Relaxed point defects in PbClI (P4/nmm)

Each is one defect in a periodic cell, named by the atoms that it adds and removes. Nearby atoms may have rearranged, and its site needn't be the most stable one. Unless it was free, the lattice is the bulk crystal's, which may come from another functional.

One interstitial H atom (Cl16HI16Pb16, charge +1), loosely relaxed in r2SCAN+rVV10:
49
Lattice="0 9.3274 -8.373 9.3274 0 -8.373 -9.3274 0 -8.373" pbc="T T T"
I -1.144 8.127 -22.043
I 1.212 5.76 -19.766
Pb -1.145 3.388 -18.593
Pb -1.253 8.129 -18.46
Pb 3.444 8.091 -18.513
Cl 3.49 5.786 -16.761
Cl -1.172 1.155 -16.687
Cl 1.224 3.405 -16.737
Cl -3.492 3.493 -16.729
Cl -1.135 5.779 -16.737
Cl 1.158 8.123 -16.714
Cl 5.822 8.133 -16.741
Cl -8.139 8.171 -16.716
Cl -3.564 8.224 -16.743
Pb 5.778 5.727 -15.026
Pb -3.459 5.965 -14.99
Pb 1.208 5.733 -14.864
Pb 0.941 1.031 -14.457
I -5.844 3.432 -13.802
I 3.491 8.172 -13.753
I -1.091 3.486 -13.693
I 3.502 3.497 -13.712
I -5.828 8.17 -13.709
I -1.231 8.153 -13.717
I -3.467 1.175 -11.395
I -3.5 5.786 -11.422
I 1.186 5.87 -11.383
I 5.81 5.85 -11.376
I 1.183 1.144 -11.279
I 5.825 1.184 -11.331
Pb -5.66 3.673 -10.617
Pb 3.438 7.997 -10.42
Pb 3.563 3.513 -10.17
Pb -1.204 3.414 -10.096
Pb -1.061 8.224 -10.081
Cl 3.491 1.146 -8.374
Cl -5.847 1.184 -8.382
H -6.869 2.174 -8.369
Cl -3.502 3.461 -8.371
Cl 1.17 3.489 -8.357
Cl -1.163 5.819 -8.361
Cl 3.502 5.831 -8.38
Cl -1.167 1.14 -8.322
Pb 5.775 1.147 -6.586
Pb 1.186 5.881 -6.619
Pb 1.177 1.137 -6.54
Pb -3.381 1.217 -6.267
I -1.196 3.477 -5.333
I 1.114 1.123 -3.01

One interstitial H atom (Cl16HI16Pb16, charge -1), loosely relaxed in r2SCAN+rVV10:
49
Lattice="0 9.3274 -8.373 9.3274 0 -8.373 -9.3274 0 -8.373" pbc="T T T"
I -1.109 8.142 -22.106
I 1.067 5.766 -19.689
Pb -0.974 3.491 -18.473
Pb -5.772 8.041 -18.533
Pb -1.371 8.175 -18.475
Pb 3.521 8.268 -18.518
Cl -1.067 1.135 -16.75
Cl 3.481 5.946 -16.755
Cl 1.115 8.219 -16.768
Cl 5.871 8.216 -16.783
Cl -1.169 5.831 -16.685
Cl 1.234 3.522 -16.633
Cl -3.573 8.139 -16.632
Pb -3.499 5.667 -14.861
Pb 1.174 5.987 -14.862
Pb 5.848 5.989 -14.842
Pb 1.623 0.972 -14.688
H 3.496 1.159 -14.057
I -5.827 3.455 -13.733
I -1.161 3.491 -13.722
I 3.607 3.98 -13.665
I -5.947 7.67 -13.66
I -1.171 8.167 -13.724
I 3.494 8.205 -13.73
I -3.486 1.145 -11.392
I 5.741 1.138 -11.405
I 1.256 1.194 -11.409
I -3.465 5.831 -11.366
I 1.133 5.828 -11.367
I 5.921 5.894 -11.315
Pb -1.339 3.521 -10.17
Pb -5.904 3.626 -10.161
Pb -1.001 8.149 -10.167
Pb 3.473 3.397 -10.145
Cl -5.826 1.169 -8.549
Cl -1.257 1.198 -8.385
Cl 1.122 3.443 -8.41
Cl 5.877 3.436 -8.392
Cl -3.579 3.592 -8.367
Cl 3.514 5.714 -8.381
Cl -1.165 5.831 -8.377
Cl 1.245 8.07 -8.363
Cl 3.497 1.166 -8.326
Pb 0.94 1.151 -6.567
Pb 6.068 1.171 -6.56
Pb 1.156 5.661 -6.466
Pb -3.91 1.36 -6.326
I -1.223 3.522 -5.357
I 1.151 1.189 -3.019

One interstitial H atom (Cl16HI16Pb16, atomic moments summing to 0.6 μB), relaxed in r2SCAN+rVV10:
49
Lattice="0 9.3274 -8.373 9.3274 0 -8.373 -9.3274 0 -8.373" pbc="T T T"
I -1.163 8.191 -22.091
I 1.108 5.793 -19.693
Pb -1.085 3.59 -18.537
Pb -1.312 8.17 -18.525
Pb 3.541 8.218 -18.476
Pb -5.805 8.183 -18.434
Cl 1.153 3.539 -16.684
Cl -1.172 5.867 -16.693
Cl 3.476 5.866 -16.729
Cl 1.149 8.196 -16.737
Cl 5.826 8.199 -16.715
Cl -3.525 8.198 -16.647
Pb 1.048 1.144 -14.962
Pb -3.542 5.737 -14.949
Pb 5.772 5.836 -14.93
Pb 1.203 5.963 -14.848
H -4.768 9.305 -14.041
I -5.821 3.521 -13.715
I -1.235 3.493 -13.711
I 3.556 3.574 -13.729
I -6.099 7.957 -13.669
I -1.122 8.246 -13.721
I 3.449 8.181 -13.71
I 1.187 1.248 -11.381
I 1.139 5.837 -11.365
I -3.488 5.931 -11.388
I -3.526 1.161 -11.342
I 5.81 1.173 -11.343
I 5.835 5.893 -11.347
Pb -1.16 3.504 -10.202
Pb 3.401 3.516 -10.219
Pb -1.202 8.117 -10.227
Pb -5.897 3.425 -10.149
Cl -1.157 1.199 -8.396
Cl 8.132 1.195 -8.375
Cl 1.145 3.506 -8.361
Cl 5.823 3.509 -8.379
Cl -3.517 3.565 -8.416
Cl -1.2 5.845 -8.373
Cl 3.459 5.827 -8.354
Cl 1.131 8.164 -8.366
Cl -5.846 1.188 -8.29
Cl 3.497 1.203 -8.345
Pb 1.153 1.145 -6.544
Pb 5.839 1.249 -6.5
Pb 1.031 5.779 -6.436
Pb -3.404 1.369 -6.341
I -1.14 3.594 -5.344
I 1.154 1.25 -2.98
